Relaxed structures from a DFT study of Sb on Cu's site at the extrinsic stacking fault on (111) in Cu (Fm-3m)

They can include metastable forms and reference structures, such as a clean host or a free molecule. Learned potentials proposed many of the starting structures, and made any amorphous part.

A guest at one site (Cu155Sb), relaxed in r2SCAN:
156
Lattice="7.5852 -4.3793 0 0 8.7586 0 0 0 26.8477" pbc="T T T"
Cu 5.057 -2.92 2.049
Cu 1.264 -0.73 2.048
Cu 3.793 -0.73 2.048
Cu 6.321 -0.73 2.048
Cu 0 1.46 2.048
Cu 2.528 1.46 2.046
Cu 5.057 1.46 2.048
Cu 1.264 3.65 2.048
Cu 3.793 3.65 2.048
Cu 6.321 3.649 2.048
Cu 0 5.839 2.049
Cu 2.528 5.839 2.048
Cu 6.321 -3.649 4.106
Cu 2.528 -1.46 4.104
Cu 5.056 -1.459 4.106
Cu 1.265 0.73 4.102
Cu 3.792 0.73 4.102
Cu 6.321 0.73 4.106
Cu -0.001 2.92 4.104
Cu 2.528 2.919 4.102
Cu 5.057 2.92 4.104
Cu 1.264 5.109 4.106
Cu 3.793 5.109 4.106
Cu 0 7.299 4.106
Cu 6.319 -2.187 6.162
Cu 0.003 0.002 6.161
Cu 2.528 -0.001 6.159
Cu 5.054 0.002 6.161
Cu 7.582 0 6.162
Cu 1.263 2.19 6.159
Cu 3.793 2.19 6.159
Cu 6.323 2.192 6.162
Cu 2.528 4.376 6.161
Cu 5.06 4.38 6.162
Cu 1.265 6.566 6.162
Cu 3.791 6.566 6.162
Cu 5.057 -2.92 8.222
Cu 7.577 -2.913 8.215
Cu 3.791 -0.741 8.215
Cu 6.313 -0.725 8.22
Cu 2.528 1.46 8.208
Cu 5.065 1.467 8.215
Cu 1.254 3.653 8.215
Cu 3.803 3.653 8.215
Cu 6.329 3.654 8.22
Cu 0 5.839 8.222
Cu 2.528 5.83 8.22
Cu 1.266 8.018 8.215
Cu 1.223 0.706 10.23
Cu 3.834 0.706 10.23
Cu 2.528 2.967 10.23
Cu 5.068 -1.468 10.297
Cu 7.578 -1.456 10.288
Cu 6.334 0.724 10.297
Cu 5.064 2.924 10.288
Cu 7.574 2.911 10.297
Cu 1.263 5.123 10.297
Cu 3.794 5.123 10.297
Cu 6.308 5.104 10.297
Cu 2.528 7.291 10.288
Cu 5.057 -2.92 12.387
Cu 7.507 -2.92 12.387
Cu 3.832 -0.797 12.387
Cu 6.321 -0.73 12.387
Sb 2.528 1.46 12.387
Cu 5.135 1.46 12.387
Cu 6.321 3.649 12.387
Cu 1.225 3.717 12.387
Cu 3.832 3.717 12.387
Cu 0 5.839 12.387
Cu 2.528 5.839 12.387
Cu 1.225 7.961 12.387
Cu 6.308 -2.184 14.476
Cu 2.528 -0.048 14.543
Cu 5.064 -0.004 14.485
Cu 7.574 0.008 14.476
Cu 1.223 2.213 14.543
Cu 3.834 2.213 14.543
Cu 6.334 2.195 14.476
Cu 2.528 4.388 14.485
Cu 5.068 4.387 14.476
Cu 7.578 4.375 14.485
Cu 1.263 6.555 14.476
Cu 3.794 6.555 14.476
Cu 5.057 -2.92 16.551
Cu 7.577 -2.926 16.558
Cu 3.803 -0.734 16.558
Cu 6.329 -0.734 16.553
Cu 2.528 1.46 16.565
Cu 5.065 1.453 16.558
Cu 6.313 3.645 16.553
Cu 1.266 3.66 16.558
Cu 3.791 3.66 16.558
Cu 0 5.839 16.551
Cu 2.528 5.848 16.553
Cu 1.254 8.025 16.558
Cu 2.528 -1.456 18.612
Cu 5.06 -1.46 18.611
Cu 1.263 0.729 18.614
Cu 3.793 0.729 18.614
Cu 6.323 0.728 18.611
Cu 0.003 2.918 18.612
Cu 2.528 2.92 18.614
Cu 5.054 2.918 18.612
Cu 7.582 2.919 18.611
Cu 1.265 5.112 18.611
Cu 3.791 5.112 18.611
Cu 6.319 5.107 18.611
Cu 3.793 -2.189 20.667
Cu 6.321 -2.19 20.667
Cu -0.001 0 20.67
Cu 2.528 0.001 20.671
Cu 5.057 0 20.67
Cu 1.265 2.189 20.671
Cu 3.792 2.189 20.671
Cu 6.321 2.19 20.667
Cu 0 4.379 20.667
Cu 2.528 4.38 20.67
Cu 5.056 4.379 20.667
Cu 1.264 6.569 20.667
Cu 5.057 -2.92 22.724
Cu 1.264 -0.73 22.725
Cu 3.793 -0.73 22.725
Cu 6.321 -0.73 22.725
Cu 0 1.46 22.725
Cu 2.528 1.46 22.727
Cu 5.057 1.46 22.725
Cu 1.264 3.65 22.725
Cu 3.793 3.65 22.725
Cu 6.321 3.649 22.725
Cu 0 5.839 22.724
Cu 2.528 5.839 22.725
Cu 6.321 -3.65 24.782
Cu 2.528 -1.46 24.782
Cu 5.057 -1.46 24.782
Cu 1.264 0.73 24.783
Cu 3.793 0.73 24.783
Cu 6.321 0.73 24.782
Cu 0 2.92 24.782
Cu 2.528 2.92 24.783
Cu 5.057 2.92 24.782
Cu 1.264 5.109 24.782
Cu 3.793 5.109 24.782
Cu 0 7.299 24.782
Cu 3.793 -2.19 26.839
Cu 6.321 -2.19 26.839
Cu 0 0 26.838
Cu 2.528 -0.001 26.838
Cu 5.057 0 26.838
Cu 1.264 2.19 26.838
Cu 3.793 2.19 26.838
Cu 6.321 2.19 26.839
Cu 0 4.379 26.839
Cu 2.528 4.38 26.838
Cu 5.057 4.379 26.839
Cu 1.264 6.569 26.839

A guest at one site (Cu155Sb), relaxed in r2SCAN:
156
Lattice="7.5852 -4.3793 0 0 8.7586 0 0 0 26.8477" pbc="T T T"
Cu 5.055 -2.918 2.041
Cu 7.584 -2.919 2.034
Cu 3.792 -0.729 2.039
Cu 6.319 -0.729 2.041
Cu 2.529 1.46 2.034
Cu 5.058 1.461 2.041
Cu 1.264 3.649 2.039
Cu 3.795 3.65 2.041
Cu 6.322 3.65 2.039
Cu 0.001 5.837 2.041
Cu 2.528 5.837 2.041
Cu 1.264 8.028 2.034
Cu 6.321 -3.647 4.093
Cu 5.051 -1.456 4.1
Cu 7.583 -1.461 4.093
Cu 1.264 0.73 4.084
Cu 3.793 0.733 4.093
Cu 6.321 0.73 4.103
Cu 2.531 2.918 4.093
Cu 5.063 2.923 4.1
Cu 1.264 5.102 4.1
Cu 3.793 5.109 4.103
Cu 0.002 7.297 4.093
Cu 2.526 7.297 4.093
Cu 6.306 -2.181 6.146
Cu 2.53 -0.001 6.14
Cu 1.264 2.191 6.14
Cu 3.808 2.199 6.146
Cu 7.584 4.379 6.14
Cu 1.264 6.551 6.146
Cu 5.052 0.007 6.162
Cu 7.581 -0.008 6.162
Cu 6.33 2.19 6.162
Cu 2.532 4.371 6.162
Cu 5.062 4.387 6.162
Cu 3.784 6.57 6.162
Cu 5.043 -2.911 8.227
Cu 7.544 -2.895 8.161
Cu 3.797 -0.732 8.224
Cu 6.306 -0.722 8.227
Cu 2.57 1.484 8.161
Cu 5.071 1.468 8.227
Cu 6.317 3.647 8.224
Cu 1.264 3.654 8.224
Cu 3.807 3.657 8.227
Cu 0.001 5.823 8.227
Cu 2.528 5.823 8.227
Cu 1.264 7.981 8.161
Cu 5.052 -1.457 10.32
Cu 7.54 -1.395 10.32
Sb 1.264 0.73 10.318
Cu 3.872 0.737 10.32
Cu 6.321 0.73 10.32
Cu 7.552 2.848 10.32
Cu 5.061 2.922 10.32
Cu 2.574 2.985 10.32
Cu 1.264 5.104 10.32
Cu 3.793 5.109 10.32
Cu 6.242 5.116 10.32
Cu 2.562 7.227 10.32
Cu 5.043 -2.911 12.412
Cu 3.797 -0.732 12.413
Cu 6.307 -0.722 12.412
Cu 5.071 1.468 12.412
Cu 6.317 3.647 12.413
Cu 1.264 3.654 12.413
Cu 3.807 3.657 12.412
Cu 0 5.823 12.412
Cu 2.528 5.823 12.412
Cu 7.544 -2.896 12.475
Cu 2.57 1.484 12.475
Cu 1.264 7.981 12.475
Cu 6.307 -2.182 14.495
Cu 2.53 -0.001 14.498
Cu 5.053 0.006 14.48
Cu 7.582 -0.006 14.48
Cu 1.264 2.191 14.498
Cu 3.807 2.198 14.495
Cu 6.328 2.19 14.48
Cu 2.532 4.373 14.48
Cu 5.06 4.386 14.48
Cu 7.584 4.379 14.498
Cu 1.264 6.553 14.495
Cu 3.785 6.569 14.48
Cu 3.794 -0.731 16.548
Cu 6.32 -0.728 16.55
Cu 5.059 1.46 16.55
Cu 7.584 1.458 16.55
Cu 6.319 3.648 16.548
Cu 1.264 3.651 16.548
Cu 3.794 3.651 16.55
Cu 2.529 5.837 16.55
Cu 5.055 5.839 16.55
Cu 7.583 -2.918 16.552
Cu 2.53 1.461 16.552
Cu 1.264 8.026 16.552
Cu 6.321 -3.65 18.606
Cu 2.529 -1.46 18.606
Cu 5.057 -1.46 18.606
Cu 1.264 0.73 18.604
Cu 3.793 0.73 18.606
Cu 6.321 0.73 18.606
Cu 0 2.92 18.606
Cu 2.528 2.92 18.606
Cu 5.057 2.92 18.606
Cu 1.264 5.109 18.606
Cu 3.793 5.109 18.606
Cu -0.001 7.299 18.606
Cu 3.793 -2.19 20.663
Cu 6.321 -2.19 20.661
Cu 0 0 20.661
Cu 2.528 0 20.661
Cu 5.057 0 20.663
Cu 1.264 2.19 20.661
Cu 3.793 2.19 20.661
Cu 6.321 2.19 20.663
Cu 0 4.38 20.663
Cu 2.528 4.38 20.663
Cu 5.057 4.379 20.663
Cu 1.264 6.569 20.661
Cu 5.057 -2.919 22.718
Cu 1.264 -0.73 22.717
Cu 3.792 -0.73 22.718
Cu 6.32 -0.73 22.718
Cu 0 1.46 22.717
Cu 2.529 1.46 22.717
Cu 5.057 1.46 22.718
Cu 1.264 3.649 22.718
Cu 3.793 3.649 22.718
Cu 6.321 3.65 22.718
Cu 0 5.839 22.718
Cu 2.528 5.839 22.718
Cu 6.321 -3.649 24.774
Cu 2.528 -1.46 24.774
Cu 5.056 -1.459 24.774
Cu 1.264 0.73 24.773
Cu 3.793 0.73 24.774
Cu 6.321 0.73 24.774
Cu 0 2.92 24.774
Cu 2.529 2.92 24.774
Cu 5.057 2.92 24.774
Cu 1.264 5.108 24.774
Cu 3.793 5.109 24.774
Cu 0 7.298 24.774
Cu 3.792 -2.19 26.831
Cu 6.319 -2.189 26.83
Cu 0 0 26.829
Cu 2.529 0 26.829
Cu 5.057 0.001 26.831
Cu 1.264 2.19 26.829
Cu 3.794 2.191 26.83
Cu 6.322 2.189 26.831
Cu -0.001 4.379 26.831
Cu 2.529 4.379 26.831
Cu 5.057 4.38 26.831
Cu 1.264 6.567 26.83

A guest at one site (Cu155Sb), relaxed in r2SCAN:
156
Lattice="7.5852 -4.3793 0 0 8.7586 0 0 0 26.8477" pbc="T T T"
Cu 5.057 -2.92 2.038
Cu 1.266 -0.732 2.029
Cu 3.79 -0.732 2.029
Cu 6.314 -0.726 2.036
Cu -0.001 1.463 2.029
Cu 2.528 1.46 2.019
Cu 5.057 1.463 2.029
Cu 1.262 3.648 2.029
Cu 3.795 3.648 2.029
Cu 6.328 3.653 2.036
Cu 0 5.839 2.038
Cu 2.528 5.831 2.036
Cu 6.325 -3.642 4.099
Cu 5.048 -1.46 4.099
Cu 7.569 -1.451 4.082
Cu 1.263 0.729 4.074
Cu 3.794 0.729 4.074
Cu 6.317 0.737 4.099
Cu 2.528 2.921 4.074
Cu 5.073 2.929 4.082
Cu 1.26 5.102 4.099
Cu 3.797 5.102 4.099
Cu 0.009 7.299 4.099
Cu 2.528 7.281 4.082
Cu 2.528 -0.048 6.095
Cu 1.222 2.214 6.095
Cu 3.835 2.214 6.095
Cu 6.308 -2.181 6.166
Cu 5.061 -0.003 6.157
Cu 7.571 0.007 6.166
Cu 6.334 2.198 6.166
Cu 2.528 4.385 6.157
Cu 5.071 4.387 6.166
Cu 7.581 4.377 6.157
Cu 1.265 6.553 6.166
Cu 3.792 6.553 6.166
Cu 5.057 -2.92 8.252
Cu 7.507 -2.918 8.251
Cu 3.831 -0.798 8.251
Cu 6.32 -0.729 8.252
Sb 2.528 1.46 8.254
Cu 5.135 1.461 8.251
Cu 1.224 3.717 8.251
Cu 3.833 3.717 8.251
Cu 6.322 3.65 8.252
Cu 0 5.839 8.252
Cu 2.528 5.838 8.252
Cu 1.226 7.96 8.251
Cu 5.068 -1.468 10.343
Cu 6.333 0.724 10.343
Cu 7.574 2.912 10.343
Cu 1.263 5.123 10.343
Cu 3.794 5.123 10.343
Cu 6.309 5.104 10.343
Cu 7.578 -1.455 10.353
Cu 1.223 0.706 10.409
Cu 3.834 0.706 10.409
Cu 5.064 2.924 10.353
Cu 2.528 2.968 10.409
Cu 2.528 7.29 10.353
Cu 5.057 -2.92 12.417
Cu 7.577 -2.913 12.423
Cu 3.791 -0.741 12.423
Cu 6.313 -0.725 12.418
Cu 2.528 1.46 12.429
Cu 5.065 1.466 12.423
Cu 1.254 3.654 12.423
Cu 3.802 3.654 12.423
Cu 6.329 3.654 12.418
Cu 0 5.839 12.417
Cu 2.528 5.83 12.418
Cu 1.266 8.018 12.423
Cu 6.319 -2.187 14.48
Cu 0.003 0.002 14.481
Cu 2.528 -0.001 14.482
Cu 5.054 0.002 14.481
Cu 7.582 0.001 14.48
Cu 1.263 2.19 14.482
Cu 3.794 2.19 14.482
Cu 6.323 2.192 14.48
Cu 2.528 4.376 14.481
Cu 5.06 4.38 14.48
Cu 1.265 6.566 14.48
Cu 3.791 6.566 14.48
Cu 5.057 -2.92 16.542
Cu 7.584 -2.919 16.542
Cu 3.792 -0.731 16.542
Cu 6.319 -0.729 16.542
Cu 2.528 1.46 16.54
Cu 5.058 1.461 16.542
Cu 1.263 3.65 16.542
Cu 3.794 3.65 16.542
Cu 6.323 3.65 16.542
Cu 0 5.839 16.542
Cu 2.528 5.837 16.542
Cu 1.264 8.028 16.542
Cu 6.321 -3.649 18.598
Cu 5.056 -1.46 18.598
Cu 7.584 -1.459 18.597
Cu 1.264 0.73 18.595
Cu 3.792 0.73 18.595
Cu 6.321 0.73 18.598
Cu 2.528 2.919 18.595
Cu 5.058 2.92 18.597
Cu 1.264 5.109 18.598
Cu 3.793 5.109 18.598
Cu 0 7.299 18.598
Cu 2.528 7.298 18.597
Cu 3.792 -2.19 20.654
Cu 6.321 -2.189 20.654
Cu 0 0 20.654
Cu 2.528 -0.001 20.652
Cu 5.057 0 20.654
Cu 1.264 2.19 20.652
Cu 3.793 2.19 20.652
Cu 6.321 2.19 20.654
Cu -0.001 4.379 20.654
Cu 2.528 4.379 20.654
Cu 5.057 4.379 20.654
Cu 1.265 6.569 20.654
Cu 5.057 -2.92 22.709
Cu 1.265 -0.73 22.709
Cu 3.792 -0.73 22.709
Cu 6.32 -0.73 22.71
Cu 0 1.46 22.709
Cu 2.528 1.46 22.708
Cu 5.057 1.46 22.709
Cu 1.264 3.649 22.709
Cu 3.793 3.649 22.709
Cu 6.322 3.65 22.71
Cu 0 5.839 22.709
Cu 2.528 5.838 22.71
Cu 6.321 -3.649 24.767
Cu 5.056 -1.46 24.767
Cu 7.584 -1.459 24.766
Cu 1.264 0.73 24.764
Cu 3.792 0.73 24.764
Cu 6.321 0.731 24.767
Cu 2.528 2.919 24.764
Cu 5.058 2.92 24.766
Cu 1.264 5.109 24.767
Cu 3.793 5.109 24.767
Cu 0.001 7.299 24.767
Cu 2.528 7.297 24.766
Cu 6.319 -2.188 26.825
Cu 0.001 0.001 26.822
Cu 2.528 -0.001 26.818
Cu 5.056 0.001 26.822
Cu 7.583 0.001 26.825
Cu 1.263 2.19 26.818
Cu 3.793 2.19 26.818
Cu 6.323 2.191 26.825
Cu 2.528 4.378 26.822
Cu 5.059 4.38 26.825
Cu 1.265 6.567 26.825
Cu 3.792 6.567 26.825

A guest at one site (Cu155Sb), relaxed in r2SCAN:
156
Lattice="7.5852 -4.3793 0 0 8.7586 0 0 0 26.8477" pbc="T T T"
Cu 5.057 -2.92 2.059
Cu 7.507 -2.92 2.059
Cu 3.832 -0.798 2.059
Cu 6.321 -0.73 2.059
Sb 2.528 1.46 2.059
Cu 5.135 1.46 2.059
Cu 6.321 3.649 2.059
Cu 1.225 3.718 2.059
Cu 3.832 3.718 2.059
Cu 0 5.839 2.059
Cu 2.528 5.839 2.059
Cu 1.225 7.961 2.059
Cu 5.07 -1.467 4.146
Cu 6.334 0.722 4.146
Cu 7.572 2.912 4.146
Cu 1.264 5.125 4.146
Cu 3.792 5.125 4.146
Cu 6.308 5.101 4.146
Cu 7.58 -1.457 4.154
Cu 1.222 0.706 4.217
Cu 3.835 0.706 4.217
Cu 5.062 2.922 4.154
Cu 2.528 2.968 4.217
Cu 2.528 7.293 4.154
Cu 3.797 -2.182 6.213
Cu 6.325 -2.197 6.213
Cu 2.528 -0.002 6.238
Cu 5.073 -0.009 6.23
Cu 1.263 2.19 6.238
Cu 3.794 2.19 6.238
Cu 6.317 2.182 6.213
Cu 0.009 4.379 6.213
Cu 2.528 4.398 6.23
Cu 5.048 4.379 6.213
Cu 7.569 4.37 6.23
Cu 1.26 6.576 6.213
Cu 5.057 -2.92 8.272
Cu 1.262 -0.729 8.281
Cu 3.795 -0.729 8.281
Cu 6.328 -0.734 8.274
Cu 0 1.457 8.281
Cu 2.528 1.46 8.291
Cu 5.057 1.457 8.281
Cu 6.314 3.645 8.274
Cu 1.266 3.651 8.281
Cu 3.79 3.651 8.281
Cu 0 5.839 8.272
Cu 2.528 5.847 8.274
Cu 2.528 -1.458 10.341
Cu 5.059 -1.46 10.337
Cu 1.263 0.729 10.344
Cu 3.793 0.729 10.344
Cu 6.323 0.728 10.337
Cu 0.001 2.919 10.341
Cu 2.528 2.921 10.344
Cu 5.056 2.919 10.341
Cu 7.583 2.919 10.337
Cu 1.265 5.112 10.337
Cu 3.792 5.112 10.337
Cu 6.319 5.107 10.337
Cu 5.057 -2.92 12.399
Cu 7.584 -2.92 12.399
Cu 3.793 -0.731 12.399
Cu 6.321 -0.73 12.398
Cu 2.528 1.46 12.402
Cu 5.058 1.46 12.399
Cu 6.321 3.649 12.398
Cu 1.264 3.651 12.399
Cu 3.793 3.651 12.399
Cu 0 5.839 12.399
Cu 2.528 5.839 12.398
Cu 1.263 8.028 12.399
Cu 6.321 -2.189 14.458
Cu 0 0 14.458
Cu 2.528 -0.001 14.458
Cu 5.057 0 14.458
Cu 7.584 0 14.458
Cu 1.263 2.19 14.458
Cu 3.793 2.19 14.458
Cu 6.321 2.19 14.458
Cu 2.528 4.38 14.458
Cu 5.058 4.379 14.458
Cu 1.265 6.568 14.458
Cu 3.792 6.568 14.458
Cu 5.057 -2.92 16.518
Cu 1.264 -0.73 16.519
Cu 3.792 -0.73 16.519
Cu 6.321 -0.73 16.519
Cu 0 1.46 16.519
Cu 2.528 1.46 16.517
Cu 5.057 1.46 16.519
Cu 1.264 3.65 16.519
Cu 3.793 3.65 16.519
Cu 6.321 3.65 16.519
Cu 0 5.839 16.518
Cu 2.528 5.839 16.519
Cu 6.321 -3.649 18.574
Cu 5.056 -1.46 18.574
Cu 7.584 -1.459 18.574
Cu 1.264 0.73 18.572
Cu 3.792 0.73 18.572
Cu 6.321 0.73 18.574
Cu 2.528 2.919 18.572
Cu 5.058 2.92 18.574
Cu 1.264 5.109 18.574
Cu 3.793 5.109 18.574
Cu 0.001 7.299 18.574
Cu 2.528 7.297 18.574
Cu 6.319 -2.188 20.632
Cu 0.001 0.001 20.629
Cu 2.528 -0.001 20.625
Cu 5.056 0.001 20.629
Cu 7.583 0.001 20.632
Cu 1.264 2.19 20.625
Cu 3.793 2.19 20.625
Cu 6.323 2.191 20.632
Cu 2.528 4.378 20.629
Cu 5.059 4.38 20.632
Cu 1.265 6.567 20.632
Cu 3.792 6.567 20.632
Cu 5.057 -2.92 22.692
Cu 1.266 -0.732 22.682
Cu 3.79 -0.732 22.682
Cu 6.314 -0.726 22.69
Cu -0.001 1.463 22.682
Cu 2.528 1.46 22.673
Cu 5.057 1.463 22.682
Cu 1.261 3.648 22.682
Cu 3.795 3.648 22.682
Cu 6.328 3.653 22.69
Cu 0 5.839 22.692
Cu 2.528 5.831 22.69
Cu 7.569 -1.451 24.736
Cu 1.263 0.729 24.728
Cu 3.794 0.729 24.728
Cu 2.528 2.921 24.728
Cu 5.073 2.929 24.736
Cu 2.528 7.28 24.736
Cu 6.325 -3.642 24.753
Cu 5.048 -1.46 24.753
Cu 6.317 0.738 24.753
Cu 1.26 5.102 24.753
Cu 3.797 5.102 24.753
Cu 0.009 7.299 24.753
Cu 2.528 -0.049 26.749
Cu 1.222 2.214 26.749
Cu 3.835 2.214 26.749
Cu 6.308 -2.182 26.819
Cu 5.062 -0.003 26.811
Cu 7.572 0.008 26.819
Cu 6.334 2.197 26.819
Cu 2.528 4.385 26.811
Cu 5.07 4.387 26.819
Cu 7.58 4.376 26.811
Cu 1.264 6.554 26.819
Cu 3.793 6.554 26.819

A guest at one site (Cu155Sb), relaxed in r2SCAN:
156
Lattice="7.5852 -4.3793 0 0 8.7586 0 0 0 26.8477" pbc="T T T"
Cu 5.052 -2.917 2.091
Cu 3.806 -0.738 2.082
Cu 6.321 -0.715 2.082
Cu 2.533 1.463 2.091
Cu 5.043 1.452 2.082
Cu 3.779 3.642 2.082
Cu 1.264 3.665 2.082
Cu 0 5.833 2.091
Cu 2.542 5.831 2.082
Cu 1.306 -0.754 2.153
Cu 0 1.508 2.153
Cu 6.279 3.625 2.153
Cu 5.065 -1.46 4.148
Cu 3.788 0.722 4.148
Cu 6.317 0.737 4.148
Cu 2.52 2.92 4.148
Cu 1.269 5.117 4.148
Cu 3.797 5.102 4.148
Cu 6.32 -3.649 4.174
Cu 2.544 -1.469 4.166
Cu 1.265 0.731 4.174
Cu 0 2.938 4.166
Cu 5.041 2.91 4.166
Cu 0 7.297 4.174
Cu 3.8 -2.194 6.211
Cu 6.323 -2.188 6.219
Cu 0 0 6.228
Cu 2.529 -0.003 6.219
Cu 5.057 0 6.209
Cu 1.262 2.192 6.219
Cu 3.786 2.186 6.211
Cu 6.318 2.191 6.219
Cu 0 4.387 6.211
Cu 2.528 4.379 6.209
Cu 5.056 4.376 6.219
Cu 1.267 6.57 6.219
Cu 5.058 -2.92 8.272
Cu 1.265 -0.73 8.275
Cu 3.794 -0.732 8.268
Cu 6.322 -0.727 8.268
Cu 0 1.461 8.275
Cu 2.527 1.459 8.272
Cu 5.054 1.459 8.268
Cu 3.791 3.648 8.268
Cu 6.32 3.649 8.275
Cu 1.264 3.652 8.268
Cu 0 5.841 8.272
Cu 2.531 5.838 8.268
Cu 6.321 -3.65 10.333
Cu 2.53 -1.461 10.332
Cu 5.058 -1.46 10.331
Cu 1.264 0.73 10.333
Cu 3.792 0.729 10.331
Cu 6.32 0.731 10.331
Cu 0 2.921 10.332
Cu 2.527 2.92 10.331
Cu 5.055 2.919 10.332
Cu 1.265 5.11 10.331
Cu 3.793 5.108 10.331
Cu 0 7.299 10.333
Cu 5.056 -2.919 12.39
Cu 1.265 -0.73 12.392
Cu 3.793 -0.73 12.391
Cu 6.321 -0.729 12.391
Cu 0 1.461 12.392
Cu 2.529 1.46 12.39
Cu 5.056 1.46 12.391
Cu 1.264 3.65 12.391
Cu 3.792 3.649 12.391
Cu 6.32 3.649 12.392
Cu 0 5.838 12.39
Cu 2.529 5.839 12.391
Cu 6.32 -2.19 14.449
Cu 0 0 14.449
Cu 2.529 0.001 14.449
Cu 5.057 0 14.449
Cu 1.265 2.19 14.449
Cu 6.321 2.189 14.449
Cu 2.528 4.379 14.449
Cu 5.056 4.38 14.449
Cu 1.264 6.568 14.449
Cu 3.792 -2.189 14.45
Cu 3.793 2.19 14.45
Cu 0 4.379 14.45
Cu 5.055 -2.919 16.511
Cu 1.264 -0.73 16.509
Cu 3.793 -0.729 16.511
Cu 6.32 -0.73 16.511
Cu 0 1.46 16.509
Cu 2.53 1.461 16.511
Cu 5.057 1.459 16.511
Cu 1.265 3.649 16.511
Cu 6.321 3.649 16.509
Cu 3.793 3.65 16.511
Cu 0 5.837 16.511
Cu 2.528 5.839 16.511
Cu 6.32 -3.649 18.561
Cu 2.527 -1.459 18.564
Cu 5.054 -1.459 18.568
Cu 1.265 0.73 18.561
Cu 3.794 0.732 18.568
Cu 6.322 0.728 18.568
Cu 0 2.918 18.564
Cu 2.531 2.92 18.568
Cu 5.058 2.92 18.564
Cu 1.264 5.107 18.568
Cu 3.791 5.111 18.568
Cu 0 7.298 18.561
Cu 3.786 -2.186 20.626
Cu 6.318 -2.191 20.619
Cu 0 0 20.609
Cu 2.529 0.003 20.619
Cu 5.057 0 20.629
Cu 1.267 2.189 20.619
Cu 3.8 2.194 20.626
Cu 6.323 2.188 20.619
Cu 0 4.371 20.626
Cu 2.528 4.379 20.629
Cu 5.056 4.382 20.619
Cu 1.262 6.567 20.619
Cu 5.041 -2.91 22.671
Cu 1.265 -0.731 22.663
Cu 3.788 -0.722 22.688
Cu 6.316 -0.737 22.688
Cu 0 1.461 22.663
Cu 2.544 1.469 22.671
Cu 5.066 1.46 22.688
Cu 1.269 3.642 22.688
Cu 6.32 3.649 22.663
Cu 3.797 3.657 22.688
Cu 0 5.821 22.671
Cu 2.52 5.839 22.688
Cu 6.279 -3.625 24.685
Cu 2.533 -1.463 24.747
Cu 1.306 0.754 24.685
Cu 0 2.925 24.747
Cu 5.052 2.917 24.747
Cu 0 7.25 24.685
Cu 5.043 -1.452 24.755
Cu 3.806 0.738 24.755
Cu 6.321 0.714 24.755
Cu 2.542 2.927 24.755
Cu 1.264 5.094 24.755
Cu 3.779 5.117 24.755
Cu 3.793 -2.19 26.842
Cu 6.282 -2.121 26.842
Sb 0 0 26.843
Cu 2.607 0 26.842
Cu 5.057 0 26.843
Cu 6.282 2.122 26.842
Cu 3.792 2.19 26.842
Cu 1.303 2.258 26.842
Cu 0 4.379 26.842
Cu 2.528 4.379 26.843
Cu 4.978 4.379 26.842
Cu 1.304 6.501 26.842
